Relaxed surfaces of Cs2TiP2O8 (Pnma)

Miller indices refer to the conventional cell with roughly a = 13.8 Å, b = 7.4 Å, c = 9.6 Å. A slab's termination, or an adsorbate's site, needn't be the most stable one. Unless it was free, the lattice is the bulk crystal's, which may come from another functional.

A (011) slab with O2H added as an adsorbate (16 Cs, 1 H, 66 O, 16 P and 8 Ti atoms, net moment 1 μB), relaxed in r2SCAN with the first 30 atoms held:
107
Lattice="12.0686 0 0 0 13.4851 0 0 0 26.751" pbc="T T F"
O 1.012 9.811 6.977
O 7.046 10.416 6.977
O 0.806 0.816 7.218
O 11.576 3.021 7.158
O 5.543 3.712 7.16
O 6.835 5.922 7.215
Cs 9.131 8.096 7.317
Cs 3.101 12.13 7.317
O 2.005 3.05 7.548
O 8.04 3.693 7.549
P 0.707 2.207 7.699
P 6.74 4.531 7.698
Ti 3.919 2.904 7.855
Ti 9.955 3.836 7.853
O 1.85 7.539 7.947
O 7.884 12.689 7.947
P 1.334 8.926 8.137
P 7.369 11.302 8.138
O 4.213 1.335 8.205
O 10.253 5.405 8.197
Cs 4.992 8.237 8.274
Cs 11.029 11.99 8.274
O 11.971 8.837 8.975
O 5.937 11.391 8.975
O 2.289 9.693 9.125
O 8.324 10.535 9.126
O 0.495 2.223 9.331
O 6.529 4.518 9.331
O 10.151 2.922 9.478
O 4.115 3.822 9.478
Cs 7.383 1.266 9.97
Cs 1.408 5.482 10.03
P 11.224 2.065 10.223
P 5.195 4.666 10.234
O 10.833 0.645 10.333
O 4.789 6.083 10.356
O 7.881 8.073 10.465
P 11.62 8.818 10.545
P 5.589 11.381 10.549
O 10.351 9.684 10.601
O 4.315 10.521 10.614
O 1.842 12.112 10.554
Ti 8.384 9.618 10.807
Ti 2.347 10.561 10.854
O 11.454 7.425 11.05
O 5.433 12.768 11.072
O 0.679 9.576 11.27
O 6.713 10.599 11.257
O 11.567 2.819 11.493
O 5.587 3.917 11.492
Cs 9.092 5.533 11.47
Cs 3.06 1.092 11.651
Cs 5.224 7.962 12.704
Cs 11.197 12.29 12.735
O 8.708 0.739 12.769
O 8.722 9.741 12.768
O 2.672 10.395 12.834
O 1.504 3.827 12.929
O 7.58 3 13.023
O 2.858 5.961 13.065
Ti 11.914 2.837 13.45
Ti 5.851 3.877 13.478
P 8.612 1.994 13.565
O 3.892 3.69 13.621
P 2.641 4.596 13.626
O 9.939 2.734 13.782
O 9.261 7.431 13.775
O 0.438 1.349 13.875
O 6.235 5.415 13.945
P 9.04 8.881 13.979
P 3.011 11.091 14.145
Cs 6.758 12.237 14.12
O 3.538 12.479 14.061
Cs 0.78 7.885 14.161
O 10.242 9.538 14.732
O 7.752 9.163 14.908
O 3.93 10.123 14.948
O 1.585 11.07 14.934
O 8.103 1.571 15.041
O 11.929 3.937 15.021
O 5.922 2.838 15.129
O 2.274 4.703 15.182
O 9.922 12.138 15.79
Cs 3.16 1.401 16.02
P 6.975 2.181 16.061
P 0.873 4.529 16.069
Cs 9.358 5.499 16.139
Ti 10.304 10.616 16.289
O 0.424 5.9 16.442
P 7.513 9.106 16.525
P 1.337 11.398 16.52
O 6.312 10.044 16.649
O 6.319 0.952 16.654
O 1.103 12.843 16.732
Cs 10.964 1.375 16.818
O 0.069 10.529 16.802
Cs 5.058 5.722 16.924
Ti 4.337 10.05 16.851
O 7.646 3.146 16.972
O 7.347 7.701 16.959
O 1.197 3.507 17.106
O 8.781 9.795 17.106
O 2.549 10.801 17.224
O 4.145 8.515 17.373
O 4.861 12.084 17.538
H 6.203 13.432 17.514
O 6.007 12.486 18.039

A (100) slab with H added as an adsorbate (8 Cs, 1 H, 32 O, 8 P and 4 Ti atoms, net moment 1 μB), relaxed in r2SCAN with the first 18 atoms held:
53
Lattice="7.2851 0 0 0 9.6218 0 0 0 28.4489" pbc="T T F"
O 4.024 6.536 6.947
O 5.188 0.602 7.374
O 0.186 6.111 7.367
Cs 5.482 4.016 7.455
Cs 1.991 0.975 7.627
O 2.075 7.644 8.184
P 3.521 6.91 8.279
P 0.589 7.021 8.458
O 7.082 8.324 8.646
Ti 5.516 9.531 8.831
O 4.351 7.951 9.063
O 3.3 5.693 9.213
O 6.833 1.215 9.648
O 0.733 6.317 9.83
O 3.005 3.052 9.921
O 4.157 0.836 9.974
O 0.316 3.559 10.1
Ti 1.914 4.738 10.242
P 6.859 2.352 10.688
O 5.338 2.93 10.725
P 3.918 2.143 10.755
Cs 1.817 8.751 11.613
O 2.236 5.067 11.818
Cs 5.398 5.986 11.853
O 0.005 1.925 12.047
O 3.49 1.9 12.158
O 3.749 7.676 13.667
O 7.161 7.755 13.723
Cs 5.446 0.922 14.242
Cs 1.881 3.505 14.199
O 5.197 4.285 14.383
O 1.815 6.83 15.107
P 0.307 7.452 15.116
P 3.276 7.541 15.07
O 6.839 6.322 15.832
O 3.123 8.893 15.778
Ti 5.338 5.01 15.867
O 4.096 6.596 15.969
O 0.346 8.677 16.037
O 6.696 3.841 16.902
O 3.249 1.645 17.003
O 3.972 4.066 17.022
Ti 1.779 0.112 17.073
O 0.077 1.428 17.296
P 6.745 2.678 17.87
P 3.731 2.808 17.86
Cs 5.223 8.789 18.083
Cs 1.721 5.908 18.193
O 5.259 2.357 18.373
O 2.054 8.852 18.477
O 2.889 3.075 19.065
H 1.204 2.933 19.164
O 0.212 3.095 19.182

A (100) slab with H added as an adsorbate (8 Cs, 1 H, 32 O, 8 P and 4 Ti atoms, net moment 1 μB), relaxed in r2SCAN with the first 18 atoms held:
53
Lattice="7.2851 0 0 0 9.6218 0 0 0 28.4489" pbc="T T F"
O 4.024 6.536 6.947
O 5.188 0.602 7.374
O 0.186 6.111 7.367
Cs 5.482 4.016 7.455
Cs 1.991 0.975 7.627
O 2.075 7.644 8.184
P 3.521 6.91 8.279
P 0.589 7.021 8.458
O 7.082 8.324 8.646
Ti 5.516 9.531 8.831
O 4.351 7.951 9.063
O 3.3 5.693 9.213
O 6.833 1.215 9.648
O 0.733 6.317 9.83
O 3.005 3.052 9.921
O 4.157 0.836 9.974
O 0.316 3.559 10.1
Ti 1.914 4.738 10.242
P 6.855 2.352 10.689
O 5.336 2.936 10.72
P 3.919 2.143 10.756
Cs 1.83 8.722 11.706
O 2.245 5.1 11.807
Cs 5.399 6.095 11.799
O 7.274 1.913 12.047
O 3.494 1.889 12.158
O 3.785 7.697 13.813
O 0.066 7.69 13.984
Cs 1.826 3.494 14.165
O 5.039 4.456 14.191
Cs 5.417 0.886 14.279
P 3.405 7.441 15.228
O 1.999 6.627 15.297
P 0.479 7.21 15.331
Ti 5.384 4.846 15.749
O 7.018 5.982 15.877
O 4.351 6.54 16.038
O 3.199 8.732 16.034
O 6.54 3.275 16.192
O 0.491 8.309 16.412
O 2.898 1.751 16.583
O 3.994 3.986 16.874
Ti 1.79 0.112 17.098
O 0.132 1.242 17.373
P 6.61 2.525 17.545
P 3.68 2.636 17.563
O 5.11 1.885 17.705
Cs 5.377 8.569 18.277
Cs 1.705 5.397 18.472
O 6.923 3.407 18.694
O 2.357 9.441 18.839
O 3.053 2.785 18.9
H 2.417 0.669 19.311

A (100) slab (8 Cs, 32 O, 8 P and 4 Ti atoms), relaxed in r2SCAN with the first 18 atoms held:
52
Lattice="7.2851 0 0 0 9.6218 0 0 0 28.4489" pbc="T T F"
O 4.024 6.536 6.947
O 5.188 0.602 7.374
O 0.186 6.111 7.367
Cs 5.482 4.016 7.455
Cs 1.991 0.975 7.627
O 2.075 7.644 8.184
P 3.521 6.91 8.279
P 0.589 7.021 8.458
O 7.082 8.324 8.646
Ti 5.516 9.531 8.831
O 4.351 7.951 9.063
O 3.3 5.693 9.213
O 6.833 1.215 9.648
O 0.733 6.317 9.83
O 3.005 3.052 9.921
O 4.157 0.836 9.974
O 0.316 3.559 10.1
Ti 1.914 4.738 10.242
P 6.856 2.352 10.69
O 5.337 2.935 10.722
P 3.921 2.144 10.756
Cs 1.825 8.737 11.682
O 2.24 5.09 11.81
Cs 5.4 6.13 11.757
O 7.279 1.913 12.046
O 3.498 1.888 12.158
O 3.781 7.722 13.786
O 0 7.699 13.904
O 5.039 4.508 14.13
Cs 1.874 3.475 14.188
Cs 5.451 0.87 14.263
O 1.943 6.668 15.22
P 3.358 7.462 15.188
P 0.424 7.25 15.257
Ti 5.364 4.863 15.698
O 6.965 6.038 15.839
O 4.276 6.551 16.019
O 3.12 8.766 15.975
O 6.545 3.286 16.118
O 0.448 8.378 16.308
O 3.977 3.91 16.727
O 2.916 1.655 16.875
Ti 1.76 0.071 17.117
O 0.189 1.273 17.298
P 6.682 2.576 17.488
P 3.751 2.692 17.659
O 5.195 1.951 17.75
Cs 5.287 8.622 18.315
Cs 1.784 5.578 18.486
O 7.081 3.48 18.585
O 2.095 9.009 18.577
O 3.251 3.066 18.992
